Crystal record: Sc2PdRh (P4/mmm)

Sc2PdRh was derived from Sc2PdAg (P4/mmm; itself a constructed crystal) by replacing Ag by Rh.

Method
Structure relaxed by r2SCAN in our DFT code. Relaxed separately: the hybrid HSE06 (our DFT code).

Computing times, on virtual CPUs of a shared AMD EPYC server
Method | k-points | One run
r2SCAN (our DFT code) | 12×12×6 | 32 s on 1 CPU
r2SCAN+rVV10 (VASP) | 12×12×6 | not given
rMS-RPBEl (VASP) | 12×12×6 | not given
HSE06 (our DFT code) | 10×10×5 | 23 s on 4 CPUs
One run is the wall time to compute the 4-atom cell from scratch, at fixed geometry with those k-points, plus any analysis of its bands, orbitals and charges, which differs between methods.

The plasma energy is the unscreened one, from the bands' slopes on the Fermi surface, which was sampled on a fine grid of its own, and not on the k-mesh. It is not the plasmon's energy, which is shifted by transitions between bands. Among metals that have been measured, Drude fits to optical data mostly come within 10% of such values for simple and noble metals. They are up to about 40% lower for transition metals and their compounds, and lower still for strongly correlated ones. The mean over directions is a root mean square. The resistivity is only the part that phonons cause in a perfect, ordered crystal, by the Boltzmann equation with harmonic phonons and no thermal expansion. In tests, half of 74 compounds measured 1.1 to 2 times r2SCAN's value, or 1.2 to 2.1 times PBEsol's, in part from their defects. A quarter measured more, carbides often several times as much, and a few about a third less than was computed. The mean over directions is the inverse of the mean conductivity, and is near a polycrystal's value. HSE06 tends to make a metal's bands too wide and its moments too large, so a GGA is often nearer to measurement.

Structure
The crystal is tetragonal (P4/mmm). Its primitive cell in fractional coordinates:
a, b, c = 3.189, 3.189, 6.765 Å; α, β, γ = 90°, 90°, 90°
Sc 0 0 0.2582
Sc 0 0 0.7418
Pd 0.5 0.5 0
Rh 0.5 0.5 0.5

Stability
At 0 K, r2SCAN finds no imaginary vibration in a supercell of 128 atoms.

Properties
Method | Formation energy (eV/atom) | Volume per atom (Å³) | Resistivity from phonons at 300 K (mean over directions), in μΩ cm | Drude plasma energy (mean over directions), in eV
r2SCAN | −1.004 | 17.21 | 8.6 | 5.48
HSE06 | −1.148 | 17.23 | n/a | n/a

It has no band gap in r2SCAN. It has none in HSE06 either.